Relaxed structures from a DFT study of interstitial H in amorphous In-Ga-Zn oxide (In:Ga:Zn = 5:1:6)

They can include metastable forms and reference structures, such as a clean host or a free molecule. Learned potentials proposed many of the starting structures, and made any amorphous part.

A periodic cell (Ga6HIn30O90Zn36, charge +1), relaxed in r2SCAN:
163
Lattice="12.7649 0 0 0 12.7649 0 0 0 12.7649" pbc="T T T"
Zn 3.289 6.704 0.098
O 2.981 4.346 0.226
Zn 7.158 8.211 0.291
O 7.288 10.262 0.278
Ga 1.826 12.762 0.382
O 8.591 6.875 0.525
Zn 10.301 7.801 0.506
O 9.282 12.546 0.518
Zn 3.657 2.624 0.607
O 5.626 2.873 0.593
Zn 5.943 4.783 0.741
O 5.167 6.569 0.728
Zn 9.018 2.373 0.911
O 9.598 4.306 1.044
O 12.749 4.804 0.954
O 11.022 2.012 1.164
Ga 11.332 3.82 1.55
O 10.082 9.527 1.612
O 5.479 12.732 1.638
O 2.161 6.656 1.71
O 4.087 9.784 1.676
Zn 1.873 4.614 1.766
In 0.156 7.079 1.886
O 0.591 9.272 1.859
O 11.891 12.275 1.905
Zn 6.294 1.853 2.03
In 5.987 10.564 2.022
O 2.104 12.189 2.092
O 10.872 6.683 2.306
O 6.753 8.524 2.256
O 8.098 1.579 2.433
In 8.895 5.825 2.393
Ga 5.763 6.984 2.426
O 3.088 2.331 2.532
O 6.834 5.415 2.543
Zn 8.782 12.472 2.465
In 11.839 10.453 2.818
In 3.738 0.35 2.947
Zn 8.61 9.169 2.939
In 2.498 10.208 2.978
In 11.701 1.183 3.118
O 11.695 3.341 3.324
O 7.724 10.983 3.256
H 5.011 3.326 3.541
Zn 2.81 6.641 3.553
O 1.957 4.771 3.745
O 5.887 2.98 3.781
O 8.923 4.111 3.899
O 4.73 6.783 3.866
O 8.76 7.472 3.98
O 4.108 11.286 3.977
O 9.899 0.476 4.055
O 0.268 7.235 4.104
O 0.77 10.619 4.213
Zn 8.648 2.068 4.263
In 10.887 7.455 4.298
In 2.211 2.704 4.432
Zn 7.087 4.695 4.403
O 2.72 8.523 4.358
O 10.864 9.58 4.383
O 0.478 1.176 4.592
Ga 10.575 3.959 4.681
O 3.683 1.174 4.953
Zn 0.599 5.344 5.143
O 11.321 5.518 5.149
Zn 0.911 8.805 5.056
Zn 7.303 11.047 5.205
In 4.554 8.263 5.349
Zn 0.618 12.129 5.403
In 5.629 1.782 5.637
O 6.531 9.076 5.766
O 6.124 12.46 5.838
O 7.659 2.205 5.911
Zn 9.877 12.635 5.901
O 10.573 2.637 5.95
O 1.109 3.478 6.013
O 7.286 5.748 6.023
In 4.083 11.957 5.991
In 8.143 7.686 6.095
Zn 12.456 2.082 6.19
O 8.921 10.898 6.305
O 10.252 7.899 6.415
O 11.693 12.028 6.42
In 10.989 9.944 6.485
O 4.793 3.373 6.64
O 4.263 6.616 6.573
O 2.043 11.946 6.727
Zn 5.546 5.167 6.75
O 4.088 9.905 6.769
O 0.347 9.168 6.901
Zn 11.213 6.278 6.977
O 0.366 5.807 7.196
Zn 10.55 3.385 7.818
In 5.945 9.507 7.84
In 2.201 9.954 7.768
O 9.476 0.237 7.926
O 4.204 0.507 7.92
In 8.039 1.727 7.886
O 9.942 5.237 7.865
In 1.089 3.952 8.104
Zn 0.402 7.519 8.08
O 12.233 2.535 8.162
O 8.001 8.883 8.223
Zn 8.082 4.957 8.341
Ga 2.335 0.158 8.366
Zn 11.444 12.452 8.392
In 4.239 2.728 8.541
In 3.726 6.591 8.538
In 8.622 11.054 8.507
O 6.209 5.045 8.632
O 10.714 10.507 8.583
O 2.959 4.64 8.688
O 2.175 8.024 8.689
O 2.132 1.954 8.815
O 6.344 1.876 9.03
O 8.975 3.175 8.992
O 5.088 8.116 9.014
O 6.479 11.156 8.984
O 0.396 12.639 9.249
Zn 5.575 0.061 9.266
O 11.683 7.342 9.347
O 2.73 11.291 9.267
Zn 10.322 6.032 9.629
Zn 8.25 8.225 10.037
O 8.423 6.272 10.059
In 11.231 9.247 10.131
In 0.266 1.79 10.216
O 0.743 3.851 10.415
In 6.286 6.093 10.433
Zn 1.207 11.32 10.447
O 0.49 9.463 10.524
O 4.386 3.068 10.598
Zn 1.718 7.963 10.606
Zn 9.914 2.871 10.7
O 4.227 6.21 10.673
O 8.507 11.383 10.691
O 11.041 1.338 10.803
In 2.844 4.493 10.885
Zn 4.669 8.391 10.856
O 10.612 4.777 11.138
Zn 6.655 10.628 11.125
In 6.364 2.711 11.192
O 6.594 8.231 11.204
O 6.218 0.547 11.34
O 9.634 8.745 11.344
O 1.62 6.234 11.368
Zn 8.235 0.31 11.604
In 12.552 5.41 11.67
O 8.403 2.225 11.823
O 6.992 4.686 11.814
O 4.861 11.034 11.763
O 3.106 8.46 11.884
O 11.407 10.926 11.968
Zn 8.871 5.324 12.054
O 0.581 0.935 12.232
O 1.732 11.087 12.322
Ga 4.982 12.693 12.533
In 0.173 9.648 12.643
In 9.362 10.527 12.578
In 11.364 0.283 12.652
O 3.408 0.84 12.653
O 12.147 7.571 12.653
Zn 3.428 10.147 12.694

A periodic cell (Ga6HIn30O90Zn36, charge +1), relaxed in HSE06:
163
Lattice="12.7649 0 0 0 12.7649 0 0 0 12.7649" pbc="T T T"
Zn 3.259 6.69 0.102
O 2.94 4.326 0.209
O 7.316 10.255 0.233
Zn 7.202 8.211 0.259
Ga 1.834 12.749 0.366
O 8.624 6.877 0.519
Zn 10.323 7.815 0.508
O 9.293 12.544 0.515
Zn 3.644 2.624 0.625
O 5.614 2.86 0.596
Zn 5.947 4.77 0.746
O 5.121 6.528 0.743
Zn 9.024 2.376 0.916
O 12.742 4.782 0.973
O 9.605 4.307 1.054
O 11.024 2.009 1.187
Ga 11.325 3.812 1.571
O 10.086 9.544 1.595
O 2.137 6.646 1.719
O 4.093 9.818 1.697
O 5.455 12.73 1.654
Zn 1.86 4.614 1.775
In 0.153 7.105 1.893
O 0.582 9.284 1.853
In 6.008 10.561 1.946
O 11.867 12.284 1.938
Zn 6.279 1.838 2.037
O 2.111 12.186 2.073
O 6.748 8.523 2.201
O 10.881 6.682 2.31
O 8.087 1.582 2.426
In 8.906 5.833 2.378
Ga 5.757 6.991 2.404
O 3.08 2.321 2.545
O 6.848 5.436 2.518
Zn 8.783 12.481 2.464
In 11.851 10.46 2.817
Zn 8.601 9.176 2.895
In 3.713 0.348 2.963
In 2.505 10.222 2.994
In 11.687 1.186 3.142
O 7.698 10.981 3.23
O 11.68 3.338 3.339
Zn 2.818 6.646 3.549
H 5 3.304 3.554
O 5.88 2.979 3.79
O 1.965 4.768 3.758
O 8.923 4.118 3.897
O 4.738 6.82 3.855
O 8.765 7.487 3.942
O 4.037 11.32 4.012
O 9.887 0.489 4.06
O 0.259 7.239 4.098
O 0.775 10.631 4.197
Zn 8.639 2.08 4.257
In 10.884 7.456 4.288
In 2.21 2.708 4.436
Zn 7.076 4.708 4.364
O 2.723 8.528 4.363
O 10.904 9.568 4.379
O 0.472 1.181 4.594
Ga 10.567 3.976 4.687
O 3.687 1.206 4.957
Zn 0.902 8.818 5.035
Zn 0.595 5.348 5.152
O 11.308 5.534 5.152
Zn 7.281 11.051 5.191
In 4.541 8.255 5.368
Zn 0.616 12.125 5.406
In 5.631 1.782 5.645
O 6.519 9.062 5.781
O 6.094 12.46 5.826
O 7.662 2.154 5.921
Zn 9.865 12.624 5.902
O 10.584 2.657 5.95
O 1.131 3.478 6.018
O 7.254 5.779 5.958
In 8.121 7.679 6.028
In 4.065 11.971 6.001
Zn 12.465 2.11 6.186
O 8.907 10.893 6.291
O 10.208 7.905 6.383
O 11.68 12.006 6.406
In 10.97 9.936 6.471
O 4.268 6.617 6.591
O 4.844 3.362 6.685
O 2.04 11.95 6.735
Zn 5.572 5.176 6.778
O 4.093 9.914 6.767
O 0.362 9.18 6.889
Zn 11.186 6.299 6.985
O 0.353 5.797 7.193
Zn 10.564 3.382 7.814
In 5.95 9.505 7.848
In 2.218 9.947 7.763
O 9.458 0.222 7.927
O 4.189 0.508 7.923
In 8.043 1.721 7.892
O 9.963 5.228 7.895
Zn 0.425 7.52 8.042
In 1.097 3.957 8.104
O 12.256 2.553 8.169
O 7.991 8.911 8.257
Ga 2.321 0.151 8.372
Zn 8.128 4.941 8.434
Zn 11.447 12.422 8.372
In 4.222 2.711 8.544
In 3.726 6.601 8.545
In 8.621 11.043 8.499
O 6.261 5.097 8.638
O 10.708 10.495 8.563
O 2.955 4.644 8.686
O 2.171 8.025 8.694
O 2.137 1.943 8.823
O 6.362 1.861 9.043
O 8.998 3.147 8.991
O 5.031 8.168 9.01
O 6.479 11.161 8.982
Zn 5.58 0.064 9.23
O 11.646 7.376 9.242
O 2.702 11.282 9.261
O 0.385 12.645 9.251
Zn 10.364 6.026 9.654
Zn 8.243 8.203 10.048
O 8.459 6.251 10.109
In 11.23 9.23 10.091
In 0.266 1.784 10.219
O 0.769 3.825 10.428
Zn 1.183 11.307 10.445
In 6.288 6.061 10.463
O 0.462 9.45 10.538
O 4.408 3.083 10.578
O 4.23 6.197 10.646
Zn 1.715 7.963 10.613
Zn 9.923 2.869 10.711
O 8.524 11.406 10.674
O 11.06 1.355 10.839
In 2.858 4.489 10.875
Zn 4.677 8.37 10.867
Zn 6.661 10.734 11.114
In 6.358 2.688 11.209
O 10.656 4.775 11.153
O 6.589 8.131 11.202
O 9.655 8.768 11.325
O 6.229 0.532 11.368
O 1.612 6.22 11.352
Zn 8.261 0.325 11.609
In 12.594 5.338 11.705
O 8.402 2.237 11.826
O 6.993 4.66 11.821
O 4.875 11.03 11.82
O 3.108 8.445 11.89
O 11.421 10.954 11.988
Zn 8.881 5.326 12.05
O 0.586 0.919 12.23
O 1.726 11.072 12.317
Ga 4.971 12.705 12.55
O 3.402 0.844 12.64
In 0.153 9.654 12.644
In 9.388 10.542 12.551
In 11.378 0.292 12.676
O 12.167 7.578 12.668
Zn 3.418 10.129 12.705

A periodic cell (Ga6In30O90Zn36), relaxed in r2SCAN:
162
Lattice="12.7649 0 0 0 12.7649 0 0 0 12.7649" pbc="T T T"
Zn 3.255 6.709 0.085
O 2.974 4.34 0.21
O 7.291 10.259 0.248
Zn 7.171 8.218 0.269
Ga 1.826 12.747 0.362
O 8.587 6.873 0.52
Zn 10.301 7.781 0.502
O 9.314 12.515 0.482
Zn 3.615 2.602 0.603
O 5.582 2.849 0.591
Zn 5.89 4.762 0.741
O 5.129 6.56 0.695
Zn 9.027 2.384 0.854
O 9.601 4.311 1.022
O 12.749 4.801 0.954
O 11.03 2.017 1.145
Ga 11.328 3.818 1.549
O 10.084 9.516 1.584
O 2.149 6.643 1.706
O 4.084 9.739 1.68
O 5.444 12.717 1.655
Zn 1.872 4.584 1.761
O 0.578 9.256 1.845
In 0.146 7.06 1.884
O 11.892 12.283 1.902
In 5.977 10.564 1.995
Zn 6.225 1.972 2.141
O 2.109 12.134 2.052
O 6.747 8.524 2.223
O 8.072 1.537 2.263
O 10.862 6.67 2.287
O 2.878 2.256 2.447
In 8.871 5.806 2.392
Ga 5.743 6.991 2.383
Zn 8.775 12.482 2.438
O 6.804 5.416 2.486
In 11.829 10.454 2.794
In 3.704 0.348 2.934
Zn 8.61 9.178 2.915
In 2.48 10.184 2.97
In 11.659 1.188 3.129
O 7.715 10.978 3.232
O 11.687 3.346 3.32
Zn 2.808 6.622 3.546
O 1.944 4.776 3.739
O 4.724 6.808 3.835
O 6.236 2.823 3.894
O 8.908 4.122 3.877
O 8.744 7.469 3.935
O 9.838 0.531 4.014
O 4.047 11.279 3.971
Zn 8.406 2.126 4.12
O 0.238 7.231 4.098
O 0.741 10.611 4.203
Zn 6.954 4.614 4.321
In 10.865 7.446 4.278
O 10.818 9.577 4.339
In 2.236 2.71 4.406
O 2.691 8.501 4.357
O 0.468 1.174 4.582
Ga 10.536 3.924 4.675
O 3.708 1.197 4.919
Zn 0.884 8.799 5.049
Zn 0.565 5.319 5.124
O 11.286 5.501 5.13
Zn 7.295 11.055 5.183
In 4.538 8.262 5.337
Zn 0.573 12.128 5.39
In 5.722 1.74 5.603
O 6.524 9.056 5.752
O 6.064 12.383 5.849
Zn 9.777 0.026 5.907
O 7.252 5.713 5.918
O 7.83 1.83 5.974
O 10.618 2.644 5.971
O 1.145 3.471 6.007
In 8.104 7.631 6.029
In 4.032 11.969 5.968
Zn 12.483 2.086 6.184
O 8.897 10.967 6.299
O 10.207 7.907 6.38
In 10.921 9.989 6.428
O 11.626 12.066 6.375
O 4.277 6.599 6.551
O 4.91 3.314 6.676
Zn 5.56 5.141 6.722
O 4.067 9.904 6.739
O 2.008 11.952 6.718
Zn 11.181 6.287 6.946
O 0.319 9.179 6.885
O 0.334 5.798 7.169
In 2.19 9.936 7.749
Zn 10.55 3.397 7.803
In 5.94 9.535 7.811
O 4.177 0.498 7.938
O 9.925 5.252 7.86
O 9.508 0.224 8.022
In 8.055 1.694 7.989
Zn 0.382 7.518 8.037
In 1.09 3.966 8.094
O 12.242 2.558 8.17
O 7.985 8.899 8.228
Ga 2.309 0.145 8.366
Zn 8.085 4.96 8.386
Zn 11.439 12.437 8.363
In 4.23 2.7 8.533
In 3.757 6.592 8.518
O 10.715 10.48 8.548
In 8.624 11.048 8.505
O 6.219 5.13 8.615
O 2.16 7.993 8.647
O 2.969 4.635 8.662
O 2.12 1.944 8.821
O 8.987 3.201 9.003
O 5.02 8.199 8.995
O 6.47 11.162 8.995
O 6.337 1.863 9.081
O 0.382 12.631 9.231
Zn 5.551 0.052 9.266
O 11.684 7.331 9.325
O 2.708 11.269 9.252
Zn 10.328 6.03 9.628
Zn 8.233 8.215 10.023
O 8.432 6.258 10.091
In 11.23 9.235 10.1
In 0.264 1.794 10.199
O 0.752 3.859 10.412
Zn 1.183 11.308 10.434
In 6.28 6.075 10.473
O 0.489 9.442 10.498
O 4.386 3.076 10.585
O 4.22 6.216 10.639
Zn 1.732 7.954 10.565
Zn 9.936 2.885 10.701
O 8.515 11.376 10.678
O 11.052 1.353 10.811
Zn 4.667 8.417 10.849
In 2.848 4.496 10.868
O 10.625 4.78 11.135
Zn 6.649 10.681 11.114
In 6.346 2.68 11.222
O 6.583 8.184 11.192
O 9.636 8.73 11.318
O 6.229 0.513 11.366
O 1.628 6.239 11.365
Zn 8.253 0.303 11.605
In 12.562 5.409 11.671
O 8.405 2.22 11.774
O 6.983 4.661 11.832
O 4.854 11.022 11.786
O 3.094 8.462 11.867
O 11.424 10.91 11.943
Zn 8.868 5.323 12.052
O 0.587 0.916 12.204
O 1.723 11.069 12.299
In 9.375 10.509 12.547
In 11.375 0.278 12.648
O 3.399 0.826 12.61
O 12.145 7.551 12.641
In 0.177 9.619 12.62
Ga 4.981 12.687 12.561
Zn 3.414 10.137 12.707

A periodic cell (Ga6HIn30O90Zn36, net moment 1 μB), relaxed in r2SCAN:
163
Lattice="12.7649 0 0 0 12.7649 0 0 0 12.7649" pbc="T T T"
Zn 3.313 6.599 0.138
O 3.075 4.386 0.194
O 7.296 10.212 0.211
Zn 7.177 8.166 0.261
Ga 1.868 0.017 0.425
O 5.648 2.823 0.489
O 8.627 6.843 0.495
Zn 10.334 7.786 0.511
O 9.297 12.514 0.484
Zn 3.676 2.614 0.614
Zn 5.939 4.715 0.724
O 5.229 6.51 0.741
Zn 9.08 2.38 0.805
O 9.641 4.294 1.026
O 0.03 4.769 0.976
O 11.069 1.996 1.131
O 5.502 12.571 1.437
Ga 11.367 3.797 1.549
O 10.086 9.509 1.609
O 2.185 6.549 1.739
O 4.11 9.725 1.72
Zn 6.367 1.638 1.805
Zn 1.943 4.433 1.831
In 0.197 7.022 1.913
O 0.604 9.234 1.868
O 11.907 12.257 1.897
In 6.012 10.548 1.975
O 2.252 12.263 2.128
O 6.801 8.505 2.22
O 8.182 1.611 2.316
O 10.882 6.681 2.321
O 2.579 2.436 2.357
In 8.93 5.81 2.364
Ga 5.815 6.96 2.429
Zn 8.791 12.48 2.442
O 6.885 5.405 2.636
In 11.873 10.431 2.805
In 3.844 0.532 2.992
Zn 8.619 9.175 2.955
In 2.587 10.304 3.035
In 11.672 1.169 3.105
O 7.728 10.997 3.245
O 11.661 3.326 3.329
O 5.393 1.902 3.393
Zn 2.836 6.641 3.57
O 8.941 4.191 3.934
O 1.971 4.832 3.861
O 4.749 6.873 3.85
O 9.847 0.51 4.044
O 8.761 7.508 4.042
O 4.189 11.373 4.002
O 0.259 7.27 4.118
Zn 8.551 2.123 4.154
O 0.801 10.651 4.201
In 10.89 7.473 4.311
In 2.107 2.72 4.421
O 2.736 8.554 4.369
O 10.889 9.609 4.387
O 0.392 1.168 4.598
Zn 7.304 4.987 4.616
Ga 10.594 3.959 4.713
H 5.684 4.81 4.966
Zn 0.931 8.833 5.048
O 3.422 1.171 5.064
Zn 0.611 5.374 5.195
O 11.327 5.532 5.163
Zn 7.26 11.13 5.195
In 4.576 8.324 5.344
In 5.539 1.817 5.424
Zn 0.648 12.157 5.4
O 7.554 2.388 5.775
O 6.535 9.163 5.774
O 6.131 12.531 5.942
Zn 9.861 12.643 5.871
O 10.529 2.638 5.971
O 1.005 3.457 6.034
In 4.062 12.015 6.021
Zn 12.399 2.029 6.215
In 8.236 7.917 6.193
O 7.588 5.902 6.332
O 8.925 10.876 6.276
O 10.348 7.96 6.447
O 11.693 12.087 6.421
In 11.063 9.996 6.489
O 4.778 3.344 6.608
O 4.413 6.655 6.578
Zn 5.623 5.12 6.666
O 4.083 9.941 6.771
O 2.01 11.916 6.767
O 0.375 9.185 6.906
Zn 11.242 6.302 6.987
O 0.397 5.822 7.22
In 7.952 1.792 7.724
Zn 10.544 3.354 7.841
In 5.921 9.539 7.848
In 2.218 9.95 7.801
O 9.407 0.292 7.856
O 10.07 5.22 7.931
O 4.156 0.487 7.957
In 1.067 3.925 8.107
Zn 0.415 7.535 8.102
O 12.205 2.467 8.192
Zn 8.129 5.063 8.222
O 8.01 8.924 8.228
Ga 2.294 0.141 8.392
Zn 11.435 12.523 8.391
In 4.22 2.696 8.5
O 6.192 5.035 8.547
In 3.77 6.573 8.509
In 8.626 11.098 8.472
O 2.953 4.63 8.649
O 10.726 10.572 8.581
O 2.202 8.005 8.685
O 2.104 1.949 8.812
O 8.903 3.185 8.916
O 6.329 1.882 8.974
O 5.051 8.17 9.023
O 6.497 11.167 8.98
Zn 5.58 0.066 9.229
O 11.676 7.411 9.336
O 2.726 11.285 9.305
O 0.394 12.615 9.279
Zn 10.367 6.064 9.665
O 8.429 6.267 9.97
Zn 8.266 8.22 10.033
In 11.258 9.315 10.132
In 0.271 1.772 10.233
O 0.745 3.824 10.42
In 6.309 6.045 10.385
O 4.388 3.053 10.543
O 0.536 9.452 10.543
Zn 1.236 11.329 10.517
Zn 9.883 2.835 10.592
O 4.255 6.187 10.627
Zn 1.767 7.942 10.61
O 8.543 11.358 10.662
O 11.032 1.316 10.787
In 2.864 4.481 10.854
Zn 4.682 8.372 10.882
In 6.36 2.676 11.13
O 10.621 4.751 11.127
Zn 6.664 10.632 11.082
O 6.611 8.142 11.181
O 6.207 0.482 11.252
O 1.618 6.201 11.319
O 9.663 8.723 11.326
Zn 8.239 0.277 11.562
In 12.57 5.375 11.697
O 4.822 10.924 11.667
O 8.401 2.189 11.752
O 7.021 4.658 11.78
O 3.127 8.378 11.944
Zn 8.889 5.288 12.029
O 11.431 10.877 11.963
O 0.593 0.863 12.212
O 1.762 11.071 12.395
Ga 4.934 12.605 12.413
In 11.378 0.245 12.639
O 3.415 0.848 12.576
In 9.37 10.492 12.565
O 12.176 7.518 12.673
In 0.213 9.595 12.654
Zn 3.441 10.08 12.744

A periodic cell (Ga6HIn30O90Zn36, net moment 1 μB), relaxed in HSE06:
163
Lattice="12.7649 0 0 0 12.7649 0 0 0 12.7649" pbc="T T T"
O 3.289 4.442 0.193
Zn 3.289 6.701 0.189
Zn 7.167 8.106 0.246
O 7.3 10.175 0.166
Ga 1.867 0.005 0.423
O 5.614 2.778 0.413
Zn 5.51 4.711 0.399
O 8.646 6.784 0.417
Zn 10.322 7.792 0.505
O 9.279 12.522 0.488
Zn 3.643 2.56 0.599
Zn 9.107 2.306 0.779
O 5.227 6.548 0.791
O 9.745 4.196 0.92
O 0.077 4.731 0.944
O 11.091 1.919 1.148
O 5.525 12.58 1.42
Ga 11.454 3.703 1.5
O 10.059 9.493 1.62
O 4.119 9.796 1.721
Zn 6.377 1.693 1.773
Zn 1.994 4.453 1.815
O 2.159 6.525 1.759
In 0.172 7.024 1.926
O 0.583 9.216 1.864
In 6.051 10.54 1.898
O 11.897 12.213 1.909
O 2.264 12.297 2.132
In 8.986 5.641 2.174
O 6.827 8.504 2.192
O 8.174 1.653 2.332
O 2.499 2.481 2.277
O 10.833 6.669 2.345
Ga 5.886 6.935 2.468
Zn 8.754 12.509 2.466
O 7.043 5.546 2.838
In 11.864 10.397 2.809
In 3.868 0.51 2.988
Zn 8.597 9.147 2.974
In 2.6 10.329 3.042
In 11.652 1.111 3.119
O 7.697 10.998 3.236
O 5.333 1.946 3.319
O 11.766 3.28 3.287
Zn 2.886 6.644 3.57
O 9.062 4.227 3.932
O 2.045 4.824 3.901
O 4.791 6.901 3.873
O 4.125 11.425 4.047
O 9.823 0.52 4.054
O 0.25 7.268 4.095
Zn 8.575 2.226 4.167
O 8.748 7.583 4.23
O 0.812 10.65 4.176
In 2.01 2.676 4.323
In 10.876 7.451 4.33
O 2.756 8.571 4.348
O 10.943 9.577 4.412
O 0.393 1.143 4.585
Zn 7.766 5.586 4.633
Ga 10.72 3.948 4.659
Zn 0.938 8.83 5.006
O 3.459 1.274 5.06
Zn 0.684 5.388 5.215
O 11.401 5.524 5.159
Zn 7.218 11.116 5.187
In 5.581 1.804 5.321
In 4.57 8.35 5.35
Zn 0.645 12.13 5.392
O 7.517 2.387 5.789
O 6.494 9.206 5.828
O 10.59 2.64 5.921
O 6.104 12.559 5.906
Zn 9.843 12.567 5.853
O 1.068 3.428 6.038
In 4.041 12.062 6.04
H 3.971 3.814 6.118
Zn 12.441 2.018 6.225
In 8.317 8.142 6.305
O 8.909 10.771 6.272
O 7.557 6.109 6.414
O 11.689 12.068 6.416
O 4.805 3.519 6.503
O 4.29 6.647 6.543
O 10.429 7.961 6.506
In 11.127 9.978 6.502
Zn 5.743 5.434 6.8
O 4.065 9.968 6.786
O 2.006 11.958 6.77
O 0.426 9.198 6.889
Zn 11.282 6.263 6.976
O 0.455 5.823 7.238
In 7.939 1.761 7.712
O 9.367 0.252 7.811
Zn 10.555 3.312 7.791
In 2.216 9.98 7.795
O 4.138 0.538 7.943
O 10.116 5.183 7.919
In 5.888 9.567 7.875
In 1.067 3.912 8.116
Zn 0.418 7.56 8.09
O 12.23 2.466 8.202
Zn 8.196 5.019 8.243
O 8.006 8.97 8.302
Ga 2.274 0.159 8.401
Zn 11.458 12.494 8.386
In 4.209 2.695 8.518
In 3.669 6.592 8.487
In 8.636 11.091 8.483
O 2.982 4.596 8.594
O 6.277 4.909 8.575
O 10.742 10.568 8.584
O 2.192 8.047 8.724
O 2.112 1.963 8.819
O 6.282 1.913 8.911
O 8.94 3.118 8.882
O 5.103 8.08 8.96
O 6.49 11.189 8.968
Zn 5.561 0.078 9.212
O 2.727 11.303 9.295
O 0.411 12.629 9.29
O 11.717 7.419 9.361
Zn 10.416 6.056 9.631
O 8.469 6.258 9.969
Zn 8.285 8.21 10.085
In 11.258 9.313 10.133
In 0.277 1.777 10.252
In 6.308 6.056 10.286
O 0.789 3.822 10.437
O 4.378 3.067 10.539
Zn 1.25 11.322 10.527
Zn 9.908 2.822 10.58
O 4.25 6.178 10.557
Zn 1.737 7.944 10.645
O 0.519 9.46 10.582
O 8.55 11.359 10.655
O 11.054 1.307 10.805
Zn 4.688 8.321 10.827
In 2.879 4.504 10.851
In 6.365 2.671 11.083
O 10.649 4.742 11.085
Zn 6.667 10.673 11.069
O 6.208 0.489 11.21
O 6.602 8.078 11.164
O 9.687 8.74 11.347
O 1.632 6.191 11.353
Zn 8.253 0.283 11.543
O 8.397 2.196 11.72
O 6.934 4.663 11.704
In 12.571 5.378 11.697
O 4.835 10.949 11.666
Zn 8.839 5.282 11.891
O 3.157 8.395 11.918
O 11.415 10.88 11.985
O 0.595 0.852 12.215
O 1.751 11.059 12.415
Ga 4.952 12.629 12.402
O 3.402 0.819 12.538
In 11.391 0.213 12.641
In 9.363 10.499 12.582
O 12.178 7.495 12.698
In 0.181 9.607 12.674
Zn 3.455 10.095 12.726

A periodic cell (Ga6HIn30O90Zn36, charge -1), relaxed in r2SCAN:
163
Lattice="12.7649 0 0 0 12.7649 0 0 0 12.7649" pbc="T T T"
O 3.049 4.392 0.217
Zn 3.272 6.578 0.171
Zn 7.215 8.271 0.251
O 7.324 10.349 0.308
Ga 1.904 -0.001 0.404
O 5.675 2.9 0.523
O 8.611 6.872 0.479
Zn 10.327 7.803 0.503
O 9.321 12.56 0.513
Zn 5.981 4.809 0.67
O 5.207 6.583 0.679
Zn 3.712 2.669 0.757
Zn 9.093 2.369 0.856
O 0.033 4.796 0.976
O 11.089 2.025 1.147
O 9.626 4.312 1.059
O 5.497 12.638 1.496
Ga 11.368 3.832 1.563
O 10.12 9.534 1.59
O 4.106 9.744 1.667
O 2.182 6.536 1.783
Zn 6.35 1.725 1.882
Zn 1.964 4.429 1.934
In 0.198 7.027 1.908
O 0.615 9.237 1.863
O 11.924 12.281 1.907
In 5.981 10.605 2.039
O 2.251 12.276 2.123
O 6.809 8.563 2.199
O 10.889 6.69 2.308
O 8.17 1.649 2.372
In 8.922 5.862 2.395
Ga 5.819 7.023 2.367
O 2.713 2.57 2.535
O 6.886 5.471 2.528
Zn 8.78 12.513 2.466
In 11.905 10.46 2.816
Zn 8.631 9.235 2.916
In 3.814 0.54 3.028
In 2.604 10.3 3.007
In 11.685 1.197 3.136
O 11.632 3.365 3.337
O 7.733 11.028 3.278
O 5.374 1.896 3.478
Zn 2.877 6.706 3.604
O 4.799 6.949 3.816
O 8.902 4.234 3.968
O 2.102 4.92 3.979
O 8.803 7.584 3.993
O 4.247 11.313 3.985
O 9.841 0.522 4.062
O 0.278 7.282 4.107
Zn 8.56 2.152 4.223
O 0.837 10.649 4.201
In 10.915 7.493 4.302
O 2.756 8.592 4.381
O 10.933 9.623 4.391
O 0.326 1.111 4.637
Zn 7.196 5.02 4.576
In 2.616 2.963 4.723
Ga 10.567 4.001 4.716
H 5.753 4.387 4.862
O 3.407 1.026 5.078
Zn 0.945 8.84 5.051
Zn 0.634 5.379 5.214
O 11.36 5.551 5.152
Zn 7.263 11.12 5.221
In 4.597 8.328 5.355
Zn 0.653 12.157 5.407
In 5.564 1.743 5.5
O 6.514 9.204 5.798
O 7.557 2.293 5.866
Zn 9.879 12.606 5.866
O 10.533 2.663 5.955
O 1.075 3.469 6.048
In 4.064 11.936 6.031
O 6.116 12.474 5.995
Zn 12.435 2.08 6.157
O 7.534 6.094 6.206
In 8.268 8.018 6.153
O 8.937 10.84 6.277
O 4.335 3.223 6.409
Zn 5.362 5.029 6.399
O 10.379 7.958 6.443
O 11.693 12.023 6.44
O 4.194 6.585 6.452
In 11.078 9.975 6.507
O 2.009 11.873 6.786
O 0.381 9.14 6.926
O 4.082 9.877 6.855
Zn 11.242 6.288 6.987
O 0.394 5.818 7.244
In 7.982 1.754 7.813
Zn 10.53 3.315 7.842
O 10.024 5.176 7.842
In 2.183 9.942 7.823
O 9.435 0.247 7.872
Zn 8.056 5.143 7.856
In 5.933 9.478 7.911
O 4.144 0.461 7.974
In 1.045 3.918 8.123
O 12.215 2.466 8.169
O 6.124 4.729 8.238
Zn 0.399 7.513 8.152
O 8.041 8.969 8.221
Ga 2.298 0.122 8.408
In 3.706 6.532 8.427
Zn 11.431 12.478 8.386
In 4.224 2.698 8.461
In 8.624 11.081 8.503
O 10.729 10.524 8.607
O 2.924 4.606 8.668
O 2.214 7.995 8.712
O 2.101 1.924 8.867
O 6.294 1.842 8.963
O 8.941 3.146 8.963
O 5.267 7.864 8.952
O 6.476 11.142 9.001
Zn 5.552 0.029 9.263
O 2.698 11.263 9.332
O 0.371 12.602 9.279
O 11.644 7.308 9.38
Zn 10.22 5.995 9.598
O 8.273 6.311 9.674
In 6.284 5.768 10.038
Zn 8.209 8.215 10.028
In 11.24 9.238 10.136
In 0.272 1.766 10.226
O 0.712 3.839 10.432
O 4.426 3.098 10.504
O 0.518 9.423 10.546
Zn 1.189 11.325 10.524
Zn 9.88 2.84 10.633
O 4.313 6.087 10.56
Zn 1.789 7.951 10.637
O 8.533 11.385 10.683
O 11.052 1.351 10.833
In 2.846 4.447 10.879
Zn 4.796 8.08 10.881
O 10.562 4.81 11.135
Zn 6.637 10.573 11.133
In 6.358 2.665 11.168
O 6.644 8.491 11.187
O 6.218 0.532 11.296
O 1.637 6.201 11.341
O 9.636 8.717 11.333
Zn 8.222 0.284 11.61
O 7.03 4.691 11.684
In 12.544 5.422 11.681
O 4.812 11.046 11.666
O 8.403 2.208 11.803
O 3.216 8.333 11.885
O 11.435 10.898 11.958
Zn 8.871 5.248 12.121
O 0.62 0.838 12.196
O 1.781 11.048 12.385
Ga 4.951 12.671 12.472
O 3.43 0.925 12.644
Zn 3.503 10.054 12.647
In 9.376 10.533 12.561
In 11.398 0.268 12.667
O 12.175 7.529 12.665
In 0.193 9.619 12.662
